Relaxed structures from a DFT study of a stack of Si3N4 on Si(001)

They can include metastable forms and reference structures, such as a clean host or a free molecule. Learned potentials proposed many of the starting structures, and made any amorphous part.

A periodic cell (H18N72Si163), relaxed in r2SCAN:
253
Lattice="11.5491 0 0 0 11.5491 0 0.5542 0.4135 28.1478" pbc="T T T"
N 6.864 3.53 0.028
Si 6.565 8.949 0.041
N 11.404 5.027 0.091
N 6.561 10.638 0.121
H 0.112 5.99 0.273
N 4.04 3.934 0.465
N 4.161 0.222 0.572
Si 9.717 0.458 0.797
Si 9.925 4.558 0.977
Si 9.72 8.468 0.97
Si 2.482 3.459 1.145
Si 5.644 3.798 1.214
Si 2.552 11.519 1.236
Si 2.816 7.724 1.326
Si 5.649 11.414 1.411
Si 5.212 7.833 1.543
Si 9.968 2.369 2.217
Si 2.127 5.663 2.343
Si 9.77 6.39 2.375
Si 5.886 5.808 2.508
Si 9.632 10.205 2.483
Si 5.994 1.917 2.577
Si 2.165 9.637 2.575
Si 2.268 1.804 2.705
Si 5.718 9.677 2.928
Si 8.037 2.162 3.725
Si 0.185 6.056 3.701
Si 0.201 2.147 3.789
Si 7.874 6.051 3.771
Si 0.1 9.883 3.767
Si 3.967 5.772 3.887
Si 7.826 9.848 3.953
Si 4.146 1.93 4.055
Si 3.842 9.734 4.219
Si 0.182 4.109 5.11
Si 7.929 4.079 5.117
Si 0.167 7.926 5.142
Si 0.164 0.223 5.195
Si 7.893 0.27 5.226
Si 7.852 7.886 5.242
Si 4.046 3.927 5.301
Si 3.949 7.7 5.319
Si 4.005 0.121 5.494
Si 9.827 4.059 6.517
Si 9.808 0.179 6.602
Si 2.062 4.031 6.563
Si 6.019 4.031 6.561
Si 2.021 7.846 6.614
Si 5.93 7.838 6.6
Si 9.809 7.859 6.554
Si 2.012 0.202 6.689
Si 6.012 0.186 6.686
Si 9.81 2.151 7.917
Si 9.811 5.949 7.938
Si 5.975 2.147 7.981
Si 2.037 2.153 7.986
Si 2.053 5.932 7.96
Si 5.966 5.931 7.96
Si 2.066 9.767 7.976
Si 5.97 9.755 7.975
Si 9.805 9.768 7.952
Si 4.006 2.155 9.295
Si 7.908 2.15 9.318
Si 7.886 5.948 9.313
Si 11.71 5.932 9.338
Si 4.006 5.957 9.287
Si 7.883 9.739 9.341
Si 4.018 9.774 9.306
Si 11.685 2.151 9.35
Si 11.715 9.745 9.353
Si 4.015 0.185 10.595
Si 7.889 0.183 10.604
Si 11.714 0.175 10.627
Si 3.996 4.071 10.682
Si 7.879 4.067 10.716
Si 11.714 4.061 10.744
Si 4.013 7.846 10.699
Si 7.87 7.819 10.741
Si 11.725 7.817 10.748
Si 5.948 0.223 11.922
Si 2.102 0.204 11.958
Si 5.912 4.085 12.044
Si 9.796 11.671 11.967
Si 2.109 4.08 12.098
Si 9.795 4.072 12.093
Si 2.117 7.831 12.122
Si 5.916 7.829 12.101
Si 9.795 7.784 12.109
Si 5.881 2.126 13.313
Si 9.805 2.058 13.267
Si 2.072 9.856 13.331
Si 5.974 9.87 13.278
Si 2.144 2.102 13.354
Si 9.794 9.758 13.355
Si 2.139 5.932 13.603
Si 5.88 5.913 13.561
Si 9.801 5.918 13.595
Si 7.852 2.019 14.529
Si 11.726 2.022 14.594
Si 4.045 10.021 14.574
Si 7.861 9.738 14.678
Si 11.706 9.778 14.716
Si 4.025 2.192 14.791
Si 7.809 5.846 14.921
Si 11.762 5.925 14.989
Si 4.025 5.926 15.117
Si 7.85 11.719 15.924
Si 4.121 8.221 15.976
Si 11.642 11.725 16.023
Si 4.013 0.28 16.128
Si 7.87 3.741 16.076
Si 11.721 3.791 16.097
Si 7.77 7.866 16.148
Si 11.839 7.979 16.248
Si 3.999 3.805 16.573
H 9.611 9.788 17.134
Si 9.682 0.679 17.287
Si 9.8 3.154 17.282
Si 9.74 8.3 17.31
Si 2.359 8.68 17.4
Si 6.03 11.701 17.389
Si 1.992 11.787 17.402
Si 5.908 8.53 17.468
Si 6.176 3.218 17.642
Si 1.813 3.31 17.732
N 6.075 10.133 18.184
N 2.111 10.247 18.262
N 1.631 1.641 18.483
N 6.285 1.55 18.454
N 2.773 7.435 18.553
N 5.66 7.377 18.745
H 6.386 6.667 18.805
N 9.814 3.998 18.871
N 6.658 4.336 18.943
N 1.345 4.527 18.94
H 11.587 7.18 18.907
H 6.809 10.097 18.903
N 4.026 5.1 19.437
Si 4.184 6.834 19.411
N 11.133 9.89 19.444
Si 9.929 11.155 19.404
Si 1.358 7.333 19.546
Si 9.824 8.713 19.616
Si 8.235 4.067 19.669
Si 11.34 4.249 19.757
Si 1.246 10.149 19.795
Si 0.787 1.367 20.051
N 8.75 10.076 20.124
N 10.674 0.87 20.228
Si 6.426 1.685 20.214
Si 5.379 4.302 20.187
Si 2.479 4.893 20.265
H 10.053 1.653 20.405
N 7.835 2.618 20.61
N 1.636 8.733 20.555
N 5.115 2.705 20.698
N 0.513 2.926 20.656
N 1.753 6.332 20.822
N 1.596 11.535 20.81
H 4.011 10.253 20.87
N 9.302 7.759 20.987
H 6.135 8.662 21.038
N 8.402 5.047 21.084
N 4.164 7.174 21.187
N 10.961 5.067 21.268
N 6.001 0.56 21.502
Si 2.587 7.726 21.534
H 6.528 5.794 21.605
Si 8.355 9.214 21.601
N 5.791 5.102 21.666
Si 9.604 6.149 21.681
N 6.629 9.215 21.738
N 3.101 4.373 21.813
N 3.997 10.394 21.882
Si 11.258 3.486 22.043
Si 8.308 3.586 21.991
Si 4.895 1.795 22.153
Si 4.295 5.704 22.213
Si 2.662 11.472 22.23
Si 5.709 10.571 22.29
N 3.18 1.574 22.361
N 9.793 2.774 22.378
H 11.602 8.765 22.49
Si 2.514 3.105 22.834
H 11.034 11.566 22.799
N 11.316 7.97 23.05
N 2.42 8.077 23.12
N 0.829 3.039 23.215
N 8.973 9.536 23.232
N 9.297 6.413 23.417
N 7.999 3.805 23.704
N 5.449 2.032 23.813
Si 9.826 8.081 23.831
N 2.107 10.837 23.807
N 10.901 11.52 23.809
N 8.23 0.94 23.854
Si 9.113 2.41 23.9
N 4.226 5.945 23.918
Si 1.112 7.428 23.935
N 6.06 10.821 24
N 1.364 5.785 24.09
H 4.446 7.92 24.24
Si 9.237 11.078 24.177
Si 2.678 9.246 24.32
Si 6.596 0.879 24.441
N 3.089 3.526 24.374
H 0.601 5.271 24.521
Si 8.397 5.322 24.476
Si 2.832 5.2 24.745
N 4.311 8.82 24.693
Si 11.991 2.741 24.838
Si 0.807 11.537 24.773
N 7.049 6.297 24.885
Si 5.501 5.636 25.019
N 10.284 2.507 25.07
Si 4.474 2.793 25.067
N 1.413 8.431 25.33
Si 5.567 9.768 25.285
N 1.301 1.483 25.532
N 10.105 8.393 25.555
N 5.245 4.135 25.792
N 11.952 4.082 25.901
N 8.818 10.834 25.854
N 9.118 4.881 26.009
N 11.895 10.712 26.146
N 6.584 1.006 26.185
Si 10.311 3.719 26.248
N 3.932 1.728 26.312
N 6.99 8.837 26.28
Si 11.671 9.034 26.264
Si 6.775 7.073 26.443
Si 8.827 9.222 26.354
N 2.819 5.335 26.486
N 4.757 10.576 26.52
N 5.199 6.516 26.57
Si 2.313 1.714 26.938
Si 5.044 0.631 26.998
H 4.046 10.034 26.993
Si 8.009 11.936 27.029
Si 4.447 5.06 27.071
Si 1.421 4.573 27.158
H 10.266 3.254 27.632
Si 8.588 5.081 27.679
N 7.797 6.582 27.688
Si 12.004 11.075 27.825
N 9.04 1.327 27.898
N 2.062 3.179 27.936
H 2.988 8.322 28.043
N 11.609 9.246 28.03
N 2.043 11.881 27.993
H 7.757 2.975 28.12
H 8.391 7.311 28.074
N 8.848 9 28.064

A periodic cell (H18N72Si163), relaxed in HSE06:
253
Lattice="11.5491 0 0 0 11.5491 0 0.5542 0.4135 28.1478" pbc="T T T"
N 6.87 3.53 0.036
Si 6.557 8.942 0.029
N 11.413 5.006 0.11
N 6.548 10.629 0.118
H 0.096 5.979 0.262
N 4.046 3.941 0.468
N 4.155 0.219 0.572
Si 9.708 0.451 0.801
Si 9.926 4.548 0.98
Si 9.716 8.471 0.961
Si 2.491 3.461 1.145
Si 5.646 3.8 1.215
Si 2.549 11.519 1.235
Si 2.822 7.722 1.348
Si 5.642 11.407 1.409
Si 5.215 7.831 1.554
Si 9.963 2.362 2.218
Si 2.13 5.657 2.348
Si 9.774 6.387 2.37
Si 5.89 5.805 2.512
Si 9.633 10.202 2.483
Si 5.99 1.912 2.575
Si 2.171 9.64 2.583
Si 2.27 1.804 2.705
Si 5.718 9.676 2.932
Si 8.034 2.158 3.726
Si 0.187 6.053 3.701
Si 0.2 2.146 3.787
Si 7.879 6.049 3.772
Si 0.102 9.882 3.769
Si 3.97 5.77 3.889
Si 7.827 9.848 3.954
Si 4.147 1.929 4.057
Si 3.844 9.737 4.226
Si 0.181 4.107 5.11
Si 7.93 4.077 5.117
Si 0.169 7.924 5.142
Si 0.165 0.223 5.195
Si 7.895 0.269 5.228
Si 7.855 7.885 5.242
Si 4.048 3.926 5.303
Si 3.951 7.699 5.318
Si 4.006 0.124 5.499
Si 9.827 4.057 6.518
Si 9.81 0.179 6.603
Si 2.062 4.03 6.563
Si 6.021 4.031 6.562
Si 2.022 7.846 6.614
Si 5.931 7.838 6.6
Si 9.811 7.858 6.554
Si 2.012 0.203 6.69
Si 6.015 0.186 6.688
Si 9.811 2.15 7.919
Si 9.812 5.948 7.938
Si 5.978 2.148 7.982
Si 2.037 2.154 7.988
Si 2.053 5.932 7.96
Si 5.968 5.931 7.96
Si 2.067 9.767 7.976
Si 5.972 9.755 7.976
Si 9.806 9.767 7.953
Si 4.007 2.155 9.296
Si 7.909 2.151 9.319
Si 7.886 5.948 9.314
Si 11.71 5.932 9.339
Si 4.008 5.957 9.286
Si 7.884 9.738 9.342
Si 4.019 9.774 9.307
Si 11.685 2.151 9.351
Si 11.716 9.744 9.354
Si 4.016 0.185 10.595
Si 7.89 0.183 10.604
Si 11.714 0.175 10.627
Si 3.998 4.071 10.682
Si 7.88 4.067 10.717
Si 11.714 4.061 10.744
Si 4.014 7.846 10.7
Si 7.871 7.818 10.742
Si 11.725 7.817 10.749
Si 5.948 0.222 11.923
Si 2.102 0.204 11.957
Si 5.914 4.085 12.045
Si 9.797 11.672 11.968
Si 2.111 4.08 12.098
Si 9.796 4.074 12.094
Si 2.118 7.83 12.123
Si 5.916 7.828 12.103
Si 9.795 7.784 12.111
Si 5.882 2.126 13.313
Si 9.806 2.06 13.267
Si 2.072 9.856 13.33
Si 5.976 9.87 13.279
Si 2.145 2.102 13.352
Si 9.793 9.759 13.356
Si 2.14 5.93 13.603
Si 5.881 5.912 13.563
Si 9.801 5.919 13.597
Si 7.854 2.022 14.529
Si 11.727 2.025 14.593
Si 4.045 10.02 14.572
Si 7.861 9.74 14.681
Si 11.706 9.779 14.713
Si 4.025 2.19 14.79
Si 7.811 5.846 14.925
Si 11.762 5.926 14.989
Si 4.025 5.92 15.116
Si 7.851 11.724 15.925
Si 4.118 8.218 15.973
Si 11.644 11.727 16.019
Si 4.015 0.278 16.127
Si 7.867 3.739 16.081
Si 11.72 3.79 16.099
Si 7.773 7.87 16.15
Si 11.84 7.982 16.246
Si 3.997 3.801 16.572
H 9.619 9.808 17.126
Si 9.688 0.679 17.281
Si 9.8 3.15 17.284
Si 9.745 8.317 17.307
Si 2.357 8.683 17.396
Si 6.031 11.703 17.39
Si 1.992 11.788 17.399
Si 5.904 8.532 17.464
Si 6.173 3.212 17.649
Si 1.811 3.306 17.733
N 6.082 10.133 18.173
N 2.112 10.248 18.255
N 1.632 1.641 18.477
N 6.281 1.551 18.459
N 2.77 7.434 18.546
N 5.647 7.379 18.737
H 6.375 6.674 18.805
N 9.811 3.992 18.871
N 6.654 4.331 18.944
N 1.342 4.522 18.941
H 11.587 7.193 18.888
H 6.816 10.095 18.888
N 4.022 5.098 19.433
Si 4.175 6.832 19.409
N 11.142 9.885 19.435
Si 9.942 11.15 19.395
Si 1.358 7.335 19.537
Si 9.833 8.713 19.616
Si 8.232 4.065 19.67
Si 11.337 4.242 19.757
Si 1.254 10.149 19.789
Si 0.794 1.365 20.044
N 8.767 10.074 20.122
N 10.685 0.866 20.215
Si 6.422 1.696 20.218
Si 5.375 4.302 20.189
Si 2.476 4.896 20.262
H 10.066 1.643 20.412
N 1.64 8.731 20.547
N 7.831 2.625 20.614
N 5.112 2.708 20.704
N 0.513 2.922 20.655
N 1.746 6.333 20.814
N 1.606 11.535 20.802
H 4.01 10.249 20.883
N 9.309 7.763 20.988
H 6.144 8.675 21.042
N 8.402 5.05 21.082
N 4.156 7.169 21.182
N 10.956 5.06 21.267
N 6.002 0.571 21.507
Si 2.58 7.721 21.529
H 6.529 5.789 21.601
Si 8.366 9.22 21.599
N 5.787 5.106 21.661
Si 9.604 6.15 21.684
N 6.639 9.235 21.732
N 3.098 4.377 21.809
N 4.003 10.405 21.891
Si 11.256 3.483 22.041
Si 8.314 3.59 21.991
Si 4.894 1.796 22.159
Si 4.289 5.701 22.207
Si 2.663 11.478 22.228
Si 5.715 10.582 22.292
N 3.179 1.579 22.36
N 9.793 2.768 22.373
H 11.603 8.738 22.477
Si 2.512 3.11 22.831
H 11.025 11.576 22.808
N 11.314 7.955 23.049
N 2.415 8.079 23.114
N 0.83 3.047 23.214
N 8.98 9.542 23.228
N 9.287 6.42 23.416
N 8.01 3.807 23.701
N 5.447 2.028 23.818
Si 9.824 8.084 23.824
N 2.097 10.845 23.799
N 10.894 11.532 23.816
N 8.231 0.945 23.866
Si 9.118 2.412 23.899
N 4.226 5.942 23.913
Si 1.113 7.427 23.938
N 6.065 10.82 24.003
N 1.371 5.788 24.105
H 4.429 7.927 24.248
Si 9.234 11.08 24.182
Si 2.668 9.256 24.309
Si 6.595 0.878 24.447
N 3.087 3.522 24.373
H 0.614 5.274 24.544
Si 8.399 5.323 24.477
Si 2.839 5.196 24.749
N 4.3 8.832 24.69
Si 11.999 2.749 24.838
Si 0.803 11.545 24.772
N 7.046 6.287 24.891
Si 5.496 5.634 25.018
N 10.292 2.523 25.064
Si 4.47 2.786 25.069
N 1.405 8.444 25.32
Si 5.564 9.769 25.285
N 1.302 1.487 25.533
N 10.101 8.402 25.547
N 5.235 4.134 25.789
N 11.956 4.084 25.906
N 8.807 10.832 25.855
N 9.122 4.887 26.011
N 11.893 10.721 26.144
N 6.58 1.002 26.189
Si 10.315 3.725 26.25
N 3.931 1.72 26.313
N 6.986 8.832 26.281
Si 11.662 9.046 26.253
Si 6.773 7.066 26.443
Si 8.821 9.221 26.352
N 2.82 5.331 26.49
N 4.761 10.57 26.526
N 5.197 6.511 26.565
Si 2.315 1.712 26.94
Si 5.044 0.624 27.001
H 4.04 10.032 26.985
Si 8.001 11.93 27.034
Si 4.446 5.055 27.07
Si 1.427 4.565 27.165
H 10.255 3.243 27.631
Si 8.588 5.081 27.679
N 7.792 6.58 27.693
Si 11.996 11.077 27.822
N 9.031 1.316 27.906
N 2.074 3.176 27.94
N 11.598 9.255 28.019
N 2.035 11.883 27.998
H 7.762 2.977 28.129
H 8.386 7.312 28.068
H 2.995 8.319 28.066
N 8.841 8.995 28.059
